Relaxed structures from a DFT study of an adlayer of NH2 on Si-terminated tetragonal MoSi2(112)

They can include metastable forms and reference structures, such as a clean host or a free molecule. Learned potentials proposed many of the starting structures, and made any amorphous part.

A slab (H16Mo24N8Si60), relaxed in rev-vdW-DF2 with the first 48 atoms held:
108
Lattice="12.8556 0 0 -3.222 9.6417 0 0 0 25" pbc="T T F"
Si 3.178 3.18 6
Si 9.606 3.18 6
Si -0.039 6.394 6
Si 6.389 6.394 6
Si 3.172 9.608 6
Si 9.6 9.608 6
Si 5.609 2.397 6.673
Si 12.036 2.397 6.673
Si 2.392 5.611 6.673
Si 8.82 5.611 6.673
Si -0.825 8.825 6.673
Si 5.603 8.825 6.673
Mo 1.581 1.583 7.321
Mo 8.009 1.583 7.321
Mo 4.793 4.797 7.321
Mo 11.22 4.797 7.321
Mo 1.576 8.011 7.321
Mo 8.004 8.011 7.321
Si 3.982 0.769 7.968
Si 10.41 0.769 7.968
Si 0.765 3.983 7.968
Si 7.193 3.983 7.968
Si 3.977 7.197 7.968
Si 10.404 7.197 7.968
Si 3.196 3.199 8.641
Si 9.624 3.199 8.641
Si -0.02 6.413 8.641
Si 6.407 6.413 8.641
Si 3.191 9.627 8.641
Si 9.619 9.627 8.641
Mo 5.597 2.385 9.289
Mo 12.024 2.385 9.289
Mo 2.38 5.599 9.289
Mo 8.808 5.599 9.289
Mo -0.836 8.813 9.289
Mo 5.591 8.813 9.289
Si 1.57 1.571 9.937
Si 7.997 1.571 9.937
Si 4.781 4.785 9.937
Si 11.209 4.785 9.937
Si 1.564 7.999 9.937
Si 7.992 7.999 9.937
Si 4 0.787 10.609
Si 10.428 0.787 10.609
Si 0.784 4.001 10.609
Si 7.212 4.001 10.609
Si 3.995 7.215 10.609
Si 10.423 7.215 10.609
Mo 3.181 3.179 11.242
Mo 9.621 3.186 11.259
Mo -0.035 6.407 11.261
Mo 6.419 6.421 11.306
Mo 3.174 9.616 11.255
Mo 9.618 9.616 11.262
Si 5.597 2.382 11.858
Si 12.039 2.406 11.875
Si 2.383 5.612 11.868
Si -0.828 8.83 11.857
Si 8.823 5.598 11.977
Si 5.609 8.819 12.002
Si 8.059 8.06 12.547
Si 1.574 1.566 12.749
Si 8.024 1.585 12.655
Si 4.726 4.717 12.684
Si 11.244 4.818 12.666
Si 1.585 7.985 12.735
Mo 0.804 4.002 13.143
Mo 7.186 3.998 13.137
Mo 4.004 0.798 13.164
Mo 10.459 0.827 13.173
Mo -2.392 7.237 13.193
Mo 4.003 7.215 13.168
Si 3.182 3.132 13.827
Si 9.764 3.148 13.79
Si 6.265 6.188 13.838
Si 0.029 6.312 13.842
Si 3.17 9.618 13.8
Si 9.598 9.555 13.823
Si -0.56 8.708 14.31
Si -0.514 2.281 14.492
Si 5.847 2.307 14.488
Si 2.659 5.503 14.508
Si 8.558 4.759 14.996
N 9.36 0.185 15.139
N 9.724 6.181 15.137
Si 5.154 8.264 15.118
H 7.64 7.79 15.215
H 8.731 0.974 15.332
N 6.763 7.261 15.357
H 10.612 5.811 15.501
H 9.42 6.887 15.818
H 10.042 0.178 15.909
N -0.594 2.294 16.246
N 2.67 5.462 16.242
H 6.834 6.667 16.198
N 5.748 2.352 16.26
H 5.415 3.259 16.602
H 5.155 1.625 16.67
H 0.024 2.938 16.738
N 8.139 4.561 16.682
N 4.461 8.092 16.726
H 12.14 1.433 16.779
H 2.222 4.738 16.797
H 3.324 6.049 16.761
H 3.454 8.258 16.765
H 7.549 3.748 16.885
H 8.863 4.66 17.395
H 4.908 8.563 17.515

A slab (H20Mo24N10Si60), relaxed in rev-vdW-DF2 with the first 48 atoms held:
114
Lattice="12.8556 0 0 -3.222 9.6417 0 0 0 25" pbc="T T F"
Si 3.178 3.18 6
Si 9.606 3.18 6
Si -0.039 6.394 6
Si 6.389 6.394 6
Si 3.172 9.608 6
Si 9.6 9.608 6
Si 5.609 2.397 6.673
Si 12.036 2.397 6.673
Si 2.392 5.611 6.673
Si 8.82 5.611 6.673
Si -0.825 8.825 6.673
Si 5.603 8.825 6.673
Mo 1.581 1.583 7.321
Mo 8.009 1.583 7.321
Mo 4.793 4.797 7.321
Mo 11.22 4.797 7.321
Mo 1.576 8.011 7.321
Mo 8.004 8.011 7.321
Si 3.982 0.769 7.968
Si 10.41 0.769 7.968
Si 0.765 3.983 7.968
Si 7.193 3.983 7.968
Si 3.977 7.197 7.968
Si 10.404 7.197 7.968
Si 3.196 3.199 8.641
Si 9.624 3.199 8.641
Si -0.02 6.413 8.641
Si 6.407 6.413 8.641
Si 3.191 9.627 8.641
Si 9.619 9.627 8.641
Mo 5.597 2.385 9.289
Mo 12.024 2.385 9.289
Mo 2.38 5.599 9.289
Mo 8.808 5.599 9.289
Mo -0.836 8.813 9.289
Mo 5.591 8.813 9.289
Si 1.57 1.571 9.937
Si 7.997 1.571 9.937
Si 4.781 4.785 9.937
Si 11.209 4.785 9.937
Si 1.564 7.999 9.937
Si 7.992 7.999 9.937
Si 4 0.787 10.609
Si 10.428 0.787 10.609
Si 0.784 4.001 10.609
Si 7.212 4.001 10.609
Si 3.995 7.215 10.609
Si 10.423 7.215 10.609
Mo 3.178 3.189 11.246
Mo 9.613 3.186 11.264
Mo -0.029 6.396 11.258
Mo 6.414 6.418 11.305
Mo 3.17 9.61 11.251
Mo 9.616 9.622 11.28
Si 5.601 2.381 11.86
Si 2.384 5.606 11.868
Si -0.823 8.829 11.872
Si 12.037 2.39 11.978
Si 8.828 5.605 11.986
Si 5.59 8.805 11.998
Si 8.01 1.589 12.642
Si 8.059 8.058 12.558
Si 1.594 1.61 12.659
Si 4.735 4.728 12.673
Si -1.606 4.807 12.651
Si 1.564 7.993 12.751
Mo 3.995 0.781 13.134
Mo 7.188 4.002 13.14
Mo 10.407 0.817 13.185
Mo 0.842 4.038 13.165
Mo -2.385 7.235 13.165
Mo 3.987 7.202 13.166
Si 3.206 3.11 13.819
Si 9.762 3.166 13.806
Si 6.267 6.202 13.834
Si 0.005 6.36 13.797
Si -3.16 9.522 13.819
Si 3.13 9.611 13.798
Si 5.816 2.322 14.48
Si 2.593 5.563 14.499
Si -0.538 8.704 14.484
Si 11.931 1.649 14.953
Si 8.558 4.791 14.993
N 9.257 0.149 15.121
N 0.085 3.155 15.131
N 9.698 6.237 15.134
Si 5.097 8.229 15.129
H 8.603 0.927 15.27
H 7.575 7.819 15.271
N 6.719 7.252 15.377
H 10.589 5.895 15.515
H -0.446 3.901 15.596
H 0.9 2.943 15.72
H 9.377 6.963 15.787
H 9.943 0.197 15.899
N 2.555 5.514 16.245
H 6.793 6.648 16.21
N -0.641 8.71 16.249
N 5.792 2.35 16.264
N 11.617 1.107 16.627
H 5.434 3.24 16.624
H 5.249 1.597 16.696
N 8.121 4.591 16.678
H -0.67 7.817 16.745
N 4.406 8.049 16.741
H -0.008 9.349 16.728
H 2.159 4.746 16.783
H 3.279 6.023 16.756
H 3.398 8.208 16.782
H 7.554 3.762 16.881
H 12.418 0.668 17.086
H 11.206 1.789 17.27
H 8.805 4.755 17.417
H 4.855 8.544 17.515

A slab (H20Mo24N10Si60), relaxed in rev-vdW-DF2 with the first 48 atoms held:
114
Lattice="12.8556 0 0 -3.222 9.6417 0 0 0 25" pbc="T T F"
Si 3.178 3.18 6
Si 9.606 3.18 6
Si -0.039 6.394 6
Si 6.389 6.394 6
Si 3.172 9.608 6
Si 9.6 9.608 6
Si 5.609 2.397 6.673
Si 12.036 2.397 6.673
Si 2.392 5.611 6.673
Si 8.82 5.611 6.673
Si -0.825 8.825 6.673
Si 5.603 8.825 6.673
Mo 1.581 1.583 7.321
Mo 8.009 1.583 7.321
Mo 4.793 4.797 7.321
Mo 11.22 4.797 7.321
Mo 1.576 8.011 7.321
Mo 8.004 8.011 7.321
Si 3.982 0.769 7.968
Si 10.41 0.769 7.968
Si 0.765 3.983 7.968
Si 7.193 3.983 7.968
Si 3.977 7.197 7.968
Si 10.404 7.197 7.968
Si 3.196 3.199 8.641
Si 9.624 3.199 8.641
Si -0.02 6.413 8.641
Si 6.407 6.413 8.641
Si 3.191 9.627 8.641
Si 9.619 9.627 8.641
Mo 5.597 2.385 9.289
Mo 12.024 2.385 9.289
Mo 2.38 5.599 9.289
Mo 8.808 5.599 9.289
Mo -0.836 8.813 9.289
Mo 5.591 8.813 9.289
Si 1.57 1.571 9.937
Si 7.997 1.571 9.937
Si 4.781 4.785 9.937
Si 11.209 4.785 9.937
Si 1.564 7.999 9.937
Si 7.992 7.999 9.937
Si 4 0.787 10.609
Si 10.428 0.787 10.609
Si 0.784 4.001 10.609
Si 7.212 4.001 10.609
Si 3.995 7.215 10.609
Si 10.423 7.215 10.609
Mo 3.178 3.189 11.245
Mo 9.613 3.186 11.264
Mo -0.029 6.396 11.258
Mo 6.414 6.418 11.305
Mo 3.17 9.61 11.252
Mo 9.616 9.622 11.28
Si 5.601 2.381 11.86
Si 2.384 5.606 11.868
Si -0.823 8.829 11.872
Si 12.037 2.39 11.977
Si 8.828 5.605 11.986
Si 5.59 8.805 11.998
Si 8.01 1.588 12.642
Si 8.059 8.058 12.557
Si 1.594 1.61 12.659
Si 4.735 4.728 12.673
Si -1.606 4.807 12.651
Si 1.565 7.993 12.752
Mo 3.995 0.781 13.134
Mo 7.189 4.002 13.14
Mo 10.407 0.817 13.184
Mo 0.842 4.038 13.165
Mo -2.385 7.235 13.165
Mo 3.987 7.202 13.166
Si 3.205 3.11 13.819
Si 9.762 3.165 13.805
Si 6.268 6.201 13.834
Si 0.005 6.361 13.797
Si -3.16 9.523 13.82
Si 3.13 9.611 13.799
Si 5.814 2.324 14.48
Si 2.592 5.564 14.499
Si -0.539 8.704 14.485
Si 11.93 1.651 14.953
Si 8.559 4.791 14.993
N 9.257 0.149 15.121
N 0.087 3.154 15.131
N 9.699 6.236 15.134
Si 5.1 8.228 15.129
H 8.602 0.926 15.27
H 7.579 7.82 15.265
N 6.723 7.254 15.374
H 10.59 5.894 15.516
H -0.441 3.9 15.601
H 0.905 2.938 15.716
H 9.377 6.962 15.787
H 9.943 0.197 15.898
N 2.554 5.515 16.244
H 6.799 6.65 16.208
N -0.645 8.709 16.25
N 5.783 2.358 16.263
N 11.608 1.115 16.628
H 5.434 3.255 16.617
H 5.227 1.615 16.695
N 8.126 4.59 16.679
H -0.682 7.816 16.744
N 4.411 8.042 16.741
H -0.004 9.341 16.73
H 2.153 4.752 16.785
H 3.278 6.025 16.755
H 3.405 8.208 16.785
H 7.557 3.762 16.884
H 12.411 0.689 17.097
H 11.183 1.796 17.262
H 8.81 4.755 17.417
H 4.865 8.53 17.517

A slab (H20Mo24N10Si60), relaxed in rev-vdW-DF2 with the first 48 atoms held:
114
Lattice="12.8556 0 0 -3.222 9.6417 0 0 0 25" pbc="T T F"
Si 3.178 3.18 6
Si 9.606 3.18 6
Si -0.039 6.394 6
Si 6.389 6.394 6
Si 3.172 9.608 6
Si 9.6 9.608 6
Si 5.609 2.397 6.673
Si 12.036 2.397 6.673
Si 2.392 5.611 6.673
Si 8.82 5.611 6.673
Si -0.825 8.825 6.673
Si 5.603 8.825 6.673
Mo 1.581 1.583 7.321
Mo 8.009 1.583 7.321
Mo 4.793 4.797 7.321
Mo 11.22 4.797 7.321
Mo 1.576 8.011 7.321
Mo 8.004 8.011 7.321
Si 3.982 0.769 7.968
Si 10.41 0.769 7.968
Si 0.765 3.983 7.968
Si 7.193 3.983 7.968
Si 3.977 7.197 7.968
Si 10.404 7.197 7.968
Si 3.196 3.199 8.641
Si 9.624 3.199 8.641
Si -0.02 6.413 8.641
Si 6.407 6.413 8.641
Si 3.191 9.627 8.641
Si 9.619 9.627 8.641
Mo 5.597 2.385 9.289
Mo 12.024 2.385 9.289
Mo 2.38 5.599 9.289
Mo 8.808 5.599 9.289
Mo -0.836 8.813 9.289
Mo 5.591 8.813 9.289
Si 1.57 1.571 9.937
Si 7.997 1.571 9.937
Si 4.781 4.785 9.937
Si 11.209 4.785 9.937
Si 1.564 7.999 9.937
Si 7.992 7.999 9.937
Si 4 0.787 10.609
Si 10.428 0.787 10.609
Si 0.784 4.001 10.609
Si 7.212 4.001 10.609
Si 3.995 7.215 10.609
Si 10.423 7.215 10.609
Mo 3.184 3.19 11.236
Mo 9.613 3.186 11.245
Mo -0.033 6.397 11.248
Mo 6.411 6.418 11.302
Mo 3.174 9.61 11.252
Mo 9.632 9.634 11.316
Si 5.601 2.38 11.861
Si 12.033 2.396 11.946
Si 2.385 5.607 11.867
Si -0.829 8.82 11.899
Si 8.826 5.602 11.987
Si 5.597 8.825 12.014
Si 1.636 1.625 12.543
Si 8.031 8.025 12.502
Si 8.005 1.575 12.669
Si 4.709 4.711 12.702
Si 11.229 4.812 12.653
Si 1.573 7.979 12.756
Mo 4.005 0.782 13.139
Mo 7.176 4.005 13.137
Mo 10.465 0.826 13.181
Mo 0.799 4.005 13.153
Mo 3.998 7.21 13.173
Mo -2.384 7.251 13.18
Si 9.695 3.156 13.746
Si 3.138 3.089 13.844
Si 6.255 6.197 13.836
Si 0.015 6.299 13.804
Si 3.145 9.622 13.813
Si 9.475 9.446 13.895
Si 5.762 2.365 14.48
Si 2.588 5.545 14.503
Si -0.408 8.6 14.47
Si -0.658 2.439 14.666
Si 8.563 4.787 14.983
N 9.734 6.2 15.145
Si 5.161 8.285 15.116
N 9.346 0.209 15.16
N 0.47 1.01 15.25
H 7.648 7.816 15.177
H 8.701 0.992 15.315
H 1.49 1.173 15.291
N 6.774 7.283 15.332
H 10.628 5.82 15.485
H 9.446 6.905 15.835
H 10.018 0.247 15.938
H 0.161 0.648 16.163
N 2.548 5.512 16.246
H 6.842 6.707 16.185
N -0.488 8.595 16.236
N 5.744 2.404 16.259
N 11.563 2.666 16.334
H 10.719 3.239 16.402
H 5.467 3.322 16.62
H 5.15 1.698 16.702
N 8.18 4.538 16.67
H -0.605 7.705 16.724
N 4.475 8.08 16.724
H 0.211 9.16 16.721
H 2.099 4.757 16.759
H 3.298 5.97 16.766
H 3.457 8.149 16.754
H 7.601 3.721 16.887
H -0.603 3.027 17.001
H 8.843 4.738 17.418
H 4.872 8.608 17.504

A slab (H20Mo24N10Si60), relaxed in rev-vdW-DF2 with the first 48 atoms held:
114
Lattice="12.8556 0 0 -3.222 9.6417 0 0 0 25" pbc="T T F"
Si 3.178 3.18 6
Si 9.606 3.18 6
Si -0.039 6.394 6
Si 6.389 6.394 6
Si 3.172 9.608 6
Si 9.6 9.608 6
Si 5.609 2.397 6.673
Si 12.036 2.397 6.673
Si 2.392 5.611 6.673
Si 8.82 5.611 6.673
Si -0.825 8.825 6.673
Si 5.603 8.825 6.673
Mo 1.581 1.583 7.321
Mo 8.009 1.583 7.321
Mo 4.793 4.797 7.321
Mo 11.22 4.797 7.321
Mo 1.576 8.011 7.321
Mo 8.004 8.011 7.321
Si 3.982 0.769 7.968
Si 10.41 0.769 7.968
Si 0.765 3.983 7.968
Si 7.193 3.983 7.968
Si 3.977 7.197 7.968
Si 10.404 7.197 7.968
Si 3.196 3.199 8.641
Si 9.624 3.199 8.641
Si -0.02 6.413 8.641
Si 6.407 6.413 8.641
Si 3.191 9.627 8.641
Si 9.619 9.627 8.641
Mo 5.597 2.385 9.289
Mo 12.024 2.385 9.289
Mo 2.38 5.599 9.289
Mo 8.808 5.599 9.289
Mo -0.836 8.813 9.289
Mo 5.591 8.813 9.289
Si 1.57 1.571 9.937
Si 7.997 1.571 9.937
Si 4.781 4.785 9.937
Si 11.209 4.785 9.937
Si 1.564 7.999 9.937
Si 7.992 7.999 9.937
Si 4 0.787 10.609
Si 10.428 0.787 10.609
Si 0.784 4.001 10.609
Si 7.212 4.001 10.609
Si 3.995 7.215 10.609
Si 10.423 7.215 10.609
Mo 3.184 3.189 11.234
Mo 9.611 3.183 11.24
Mo -0.034 6.398 11.248
Mo 6.412 6.42 11.301
Mo 3.175 9.609 11.254
Mo 9.63 9.635 11.32
Si 5.601 2.378 11.859
Si 12.034 2.395 11.945
Si 2.388 5.612 11.862
Si -0.83 8.819 11.897
Si 8.826 5.6 11.987
Si 5.599 8.826 12.016
Si 1.636 1.624 12.547
Si 8.033 8.025 12.506
Si 8.005 1.576 12.674
Si 4.708 4.712 12.698
Si 11.225 4.809 12.656
Si 1.571 7.981 12.76
Mo 4.001 0.782 13.14
Mo 0.807 4.013 13.142
Mo 7.171 4.004 13.134
Mo 10.465 0.83 13.192
Mo -2.382 7.247 13.188
Mo 3.996 7.209 13.172
Si 9.694 3.155 13.743
Si 3.138 3.095 13.839
Si 6.255 6.196 13.833
Si 0.017 6.303 13.802
Si 3.142 9.628 13.817
Si 9.471 9.449 13.903
Si 5.731 2.385 14.479
Si 2.578 5.549 14.499
Si -0.431 8.608 14.47
Si -0.639 2.537 14.656
Si 8.561 4.784 14.98
N 9.757 6.17 15.147
Si 5.149 8.265 15.116
N 9.338 0.194 15.167
H 7.646 7.804 15.177
N 0.417 1.035 15.265
H 8.699 0.979 15.34
N 6.771 7.274 15.338
H 1.438 1.185 15.354
H 10.622 5.73 15.498
H 9.484 6.863 15.854
H 10.003 0.179 15.951
H 0.085 0.667 16.167
N 11.633 3.168 16.228
N 2.546 5.509 16.244
H 6.85 6.689 16.183
N -0.513 8.61 16.236
N 5.712 2.421 16.259
H 5.438 3.342 16.619
H 5.106 1.721 16.696
H 10.904 2.657 16.732
N 8.156 4.55 16.666
H -0.667 7.723 16.719
N 4.468 8.061 16.727
H 0.214 9.139 16.718
H 2.12 4.736 16.75
H 3.3 5.966 16.758
H 3.452 8.149 16.764
H -0.493 3.461 16.882
H 7.56 3.741 16.865
H 8.887 4.646 17.372
H 4.879 8.568 17.514

A slab (H24Mo24N12Si60), relaxed in rev-vdW-DF2 with the first 48 atoms held:
120
Lattice="12.8556 0 0 -3.222 9.6417 0 0 0 25" pbc="T T F"
Si 3.178 3.18 6
Si 9.606 3.18 6
Si -0.039 6.394 6
Si 6.389 6.394 6
Si 3.172 9.608 6
Si 9.6 9.608 6
Si 5.609 2.397 6.673
Si 12.036 2.397 6.673
Si 2.392 5.611 6.673
Si 8.82 5.611 6.673
Si -0.825 8.825 6.673
Si 5.603 8.825 6.673
Mo 1.581 1.583 7.321
Mo 8.009 1.583 7.321
Mo 4.793 4.797 7.321
Mo 11.22 4.797 7.321
Mo 1.576 8.011 7.321
Mo 8.004 8.011 7.321
Si 3.982 0.769 7.968
Si 10.41 0.769 7.968
Si 0.765 3.983 7.968
Si 7.193 3.983 7.968
Si 3.977 7.197 7.968
Si 10.404 7.197 7.968
Si 3.196 3.199 8.641
Si 9.624 3.199 8.641
Si -0.02 6.413 8.641
Si 6.407 6.413 8.641
Si 3.191 9.627 8.641
Si 9.619 9.627 8.641
Mo 5.597 2.385 9.289
Mo 12.024 2.385 9.289
Mo 2.38 5.599 9.289
Mo 8.808 5.599 9.289
Mo -0.836 8.813 9.289
Mo 5.591 8.813 9.289
Si 1.57 1.571 9.937
Si 7.997 1.571 9.937
Si 4.781 4.785 9.937
Si 11.209 4.785 9.937
Si 1.564 7.999 9.937
Si 7.992 7.999 9.937
Si 4 0.787 10.609
Si 10.428 0.787 10.609
Si 0.784 4.001 10.609
Si 7.212 4.001 10.609
Si 3.995 7.215 10.609
Si 10.423 7.215 10.609
Mo 3.193 3.195 11.238
Mo 9.607 3.187 11.241
Mo -0.036 6.399 11.247
Mo 6.395 6.404 11.212
Mo 3.18 9.605 11.248
Mo 9.63 9.636 11.315
Si 5.56 2.407 11.908
Si 12.03 2.397 11.949
Si 2.417 5.55 11.899
Si -0.829 8.825 11.893
Si 8.768 5.626 12.026
Si 5.621 8.761 12.053
Si 1.623 1.61 12.499
Si 4.834 4.843 12.512
Si 8.024 8.023 12.483
Si 11.213 4.811 12.645
Si 7.998 1.565 12.658
Si 1.561 7.967 12.701
Mo 4.006 0.785 13.144
Mo 10.457 0.822 13.173
Mo 0.814 3.998 13.164
Mo 7.176 4.01 13.179
Mo 3.979 7.197 13.206
Mo -2.383 7.263 13.181
Si 9.709 3.151 13.72
Si -0.059 6.327 13.778
Si 3.146 9.55 13.782
Si 9.462 9.451 13.888
Si 2.817 2.771 14.232
Si 6.025 2.157 14.501
Si 2.251 5.857 14.504
Si -0.425 8.661 14.487
Si 5.825 5.657 14.618
Si -0.69 2.487 14.704
H 7.47 7.565 14.861
Si 8.627 4.775 15
N 9.714 6.255 15.15
Si 5.173 8.293 15.104
N 9.382 0.203 15.154
N 0.322 0.961 15.308
H 8.749 0.989 15.35
N 6.678 7.197 15.421
H 1.313 1.113 15.569
H 10.593 5.922 15.57
H 9.358 6.982 15.782
H 10.065 0.213 15.923
N 2.852 2.793 15.987
H 4.514 4.428 16.133
H -0.16 0.634 16.157
N 5.277 5.108 16.222
N -0.545 8.62 16.241
N 6.168 2.152 16.265
N 2.098 5.786 16.261
N 11.53 2.745 16.353
H 6.985 7.025 16.389
H 3.608 2.321 16.483
H 10.679 3.303 16.486
H 2.495 3.618 16.482
H 5.987 3.062 16.707
N 8.643 4.271 16.675
H 1.17 5.652 16.662
N 4.434 8.187 16.719
H 3.436 8.406 16.698
H 5.76 1.385 16.802
H 4.889 5.892 16.764
H 2.683 6.391 16.839
H -0.825 7.784 16.755
H 0.084 9.2 16.794
H 7.981 3.538 16.938
H -0.624 3.021 17.046
H 8.784 4.932 17.437
H 4.863 8.737 17.468

A slab (H24Mo24N12Si60), relaxed in rev-vdW-DF2 with the first 48 atoms held:
120
Lattice="12.8556 0 0 -3.222 9.6417 0 0 0 25" pbc="T T F"
Si 3.178 3.18 6
Si 9.606 3.18 6
Si -0.039 6.394 6
Si 6.389 6.394 6
Si 3.172 9.608 6
Si 9.6 9.608 6
Si 5.609 2.397 6.673
Si 12.036 2.397 6.673
Si 2.392 5.611 6.673
Si 8.82 5.611 6.673
Si -0.825 8.825 6.673
Si 5.603 8.825 6.673
Mo 1.581 1.583 7.321
Mo 8.009 1.583 7.321
Mo 4.793 4.797 7.321
Mo 11.22 4.797 7.321
Mo 1.576 8.011 7.321
Mo 8.004 8.011 7.321
Si 3.982 0.769 7.968
Si 10.41 0.769 7.968
Si 0.765 3.983 7.968
Si 7.193 3.983 7.968
Si 3.977 7.197 7.968
Si 10.404 7.197 7.968
Si 3.196 3.199 8.641
Si 9.624 3.199 8.641
Si -0.02 6.413 8.641
Si 6.407 6.413 8.641
Si 3.191 9.627 8.641
Si 9.619 9.627 8.641
Mo 5.597 2.385 9.289
Mo 12.024 2.385 9.289
Mo 2.38 5.599 9.289
Mo 8.808 5.599 9.289
Mo -0.836 8.813 9.289
Mo 5.591 8.813 9.289
Si 1.57 1.571 9.937
Si 7.997 1.571 9.937
Si 4.781 4.785 9.937
Si 11.209 4.785 9.937
Si 1.564 7.999 9.937
Si 7.992 7.999 9.937
Si 4 0.787 10.609
Si 10.428 0.787 10.609
Si 0.784 4.001 10.609
Si 7.212 4.001 10.609
Si 3.995 7.215 10.609
Si 10.423 7.215 10.609
Mo 3.192 3.193 11.237
Mo -0.035 6.397 11.248
Mo 6.393 6.405 11.212
Mo 3.179 9.601 11.236
Mo 9.607 3.191 11.259
Mo 9.632 9.636 11.315
Si 5.564 2.404 11.896
Si 2.417 5.548 11.897
Si -0.83 8.825 11.894
Si 12.03 2.399 11.951
Si 8.759 5.628 12.032
Si 5.622 8.764 12.052
Si 1.628 1.61 12.504
Si 4.83 4.838 12.511
Si 8.024 8.029 12.48
Si 11.217 4.811 12.634
Si 7.993 1.563 12.667
Si 1.565 7.964 12.7
Mo 4.015 0.786 13.14
Mo 10.46 0.832 13.178
Mo 0.816 3.997 13.169
Mo 7.16 4.01 13.18
Mo 3.983 7.192 13.205
Mo -2.381 7.261 13.179
Si 9.681 3.162 13.759
Si -0.052 6.327 13.776
Si 3.155 9.545 13.76
Si 9.464 9.447 13.89
Si 2.83 2.777 14.234
Si 5.976 2.157 14.488
Si 2.265 5.844 14.506
Si -0.407 8.659 14.489
Si 5.83 5.685 14.608
Si -0.679 2.464 14.699
H 7.484 7.611 14.831
Si 8.583 4.795 15.018
N 9.743 6.234 15.131
Si 5.179 8.31 15.095
N 9.38 0.224 15.157
N 0.342 0.955 15.311
H 8.75 1.014 15.34
N 6.693 7.236 15.39
H 10.634 5.87 15.496
H 1.335 1.111 15.56
H 9.428 6.939 15.809
H 10.059 0.233 15.931
N 2.904 2.803 15.982
H -0.128 0.622 16.164
N 5.384 5.149 16.248
N -0.517 8.63 16.237
N 5.985 2.034 16.256
H 4.865 4.268 16.268
N 2.106 5.784 16.259
H 3.737 2.407 16.43
N 11.535 2.708 16.362
H 7.007 7.05 16.352
H 10.694 3.28 16.459
H 2.569 3.649 16.457
H 5.903 1.097 16.653
N 8.266 4.473 16.711
H 1.183 5.631 16.663
N 4.432 8.183 16.703
H 3.428 8.371 16.69
H 6.698 2.574 16.753
H 4.842 5.857 16.756
H 2.688 6.386 16.842
H -0.831 7.827 16.781
H 0.032 9.281 16.795
H 7.267 4.6 16.947
H -0.623 3.013 17.048
H 8.867 4.852 17.442
H 4.856 8.696 17.481

A slab (H24Mo24N12Si60), relaxed in rev-vdW-DF2 with the first 48 atoms held:
120
Lattice="12.8556 0 0 -3.222 9.6417 0 0 0 25" pbc="T T F"
Si 3.178 3.18 6
Si 9.606 3.18 6
Si -0.039 6.394 6
Si 6.389 6.394 6
Si 3.172 9.608 6
Si 9.6 9.608 6
Si 5.609 2.397 6.673
Si 12.036 2.397 6.673
Si 2.392 5.611 6.673
Si 8.82 5.611 6.673
Si -0.825 8.825 6.673
Si 5.603 8.825 6.673
Mo 1.581 1.583 7.321
Mo 8.009 1.583 7.321
Mo 4.793 4.797 7.321
Mo 11.22 4.797 7.321
Mo 1.576 8.011 7.321
Mo 8.004 8.011 7.321
Si 3.982 0.769 7.968
Si 10.41 0.769 7.968
Si 0.765 3.983 7.968
Si 7.193 3.983 7.968
Si 3.977 7.197 7.968
Si 10.404 7.197 7.968
Si 3.196 3.199 8.641
Si 9.624 3.199 8.641
Si -0.02 6.413 8.641
Si 6.407 6.413 8.641
Si 3.191 9.627 8.641
Si 9.619 9.627 8.641
Mo 5.597 2.385 9.289
Mo 12.024 2.385 9.289
Mo 2.38 5.599 9.289
Mo 8.808 5.599 9.289
Mo -0.836 8.813 9.289
Mo 5.591 8.813 9.289
Si 1.57 1.571 9.937
Si 7.997 1.571 9.937
Si 4.781 4.785 9.937
Si 11.209 4.785 9.937
Si 1.564 7.999 9.937
Si 7.992 7.999 9.937
Si 4 0.787 10.609
Si 10.428 0.787 10.609
Si 0.784 4.001 10.609
Si 7.212 4.001 10.609
Si 3.995 7.215 10.609
Si 10.423 7.215 10.609
Mo 3.193 3.193 11.233
Mo 9.607 3.186 11.248
Mo -0.037 6.4 11.245
Mo 6.396 6.404 11.212
Mo 3.18 9.606 11.251
Mo 9.629 9.636 11.317
Si 5.558 2.406 11.912
Si 12.028 2.396 11.946
Si 2.423 5.554 11.895
Si -0.829 8.823 11.891
Si 8.764 5.625 12.03
Si 5.623 8.762 12.055
Si 1.622 1.607 12.495
Si 4.835 4.844 12.505
Si 8.024 8.023 12.491
Si 11.212 4.81 12.639
Si 7.999 1.565 12.668
Si 1.56 7.971 12.702
Mo 4 0.785 13.148
Mo 10.455 0.822 13.18
Mo 0.823 4.003 13.15
Mo 7.172 4.007 13.181
Mo 3.977 7.196 13.204
Mo -2.381 7.261 13.187
Si 9.701 3.149 13.74
Si -0.053 6.333 13.769
Si 3.146 9.547 13.787
Si 9.456 9.454 13.894
Si 2.796 2.758 14.245
Si 6.02 2.153 14.505
Si 2.243 5.862 14.501
Si -0.458 8.673 14.49
Si 5.808 5.631 14.621
Si -0.667 2.593 14.684
H 7.467 7.503 14.885
Si 8.608 4.777 15.017
N 9.762 6.211 15.133
Si 5.168 8.251 15.116
N 9.39 0.161 15.161
N 0.246 0.997 15.332
H 8.764 0.945 15.382
N 6.668 7.151 15.444
H 10.632 5.8 15.508
H 1.224 1.138 15.649
H 9.455 6.899 15.833
H 10.07 0.113 15.931
N 2.793 2.769 16.003
H 4.438 4.411 16.089
H 12.588 0.643 16.151
N 5.223 5.061 16.201
N -0.59 8.63 16.243
N 6.13 2.14 16.27
N 11.664 3.261 16.27
N 2.079 5.785 16.259
H 6.989 6.925 16.398
H 3.549 2.302 16.506
H 2.452 3.608 16.486
H 1.138 5.687 16.642
H 10.826 2.857 16.699
H 5.924 3.05 16.704
N 8.439 4.498 16.728
H -0.898 7.796 16.743
N 4.425 8.153 16.728
H 3.443 8.436 16.718
H 5.695 1.373 16.786
H 4.861 5.84 16.766
H 2.663 6.397 16.831
H 0.06 9.179 16.804
H -0.441 3.289 16.968
H 7.82 3.749 17.036
H 9.257 4.588 17.331
H 4.889 8.642 17.499
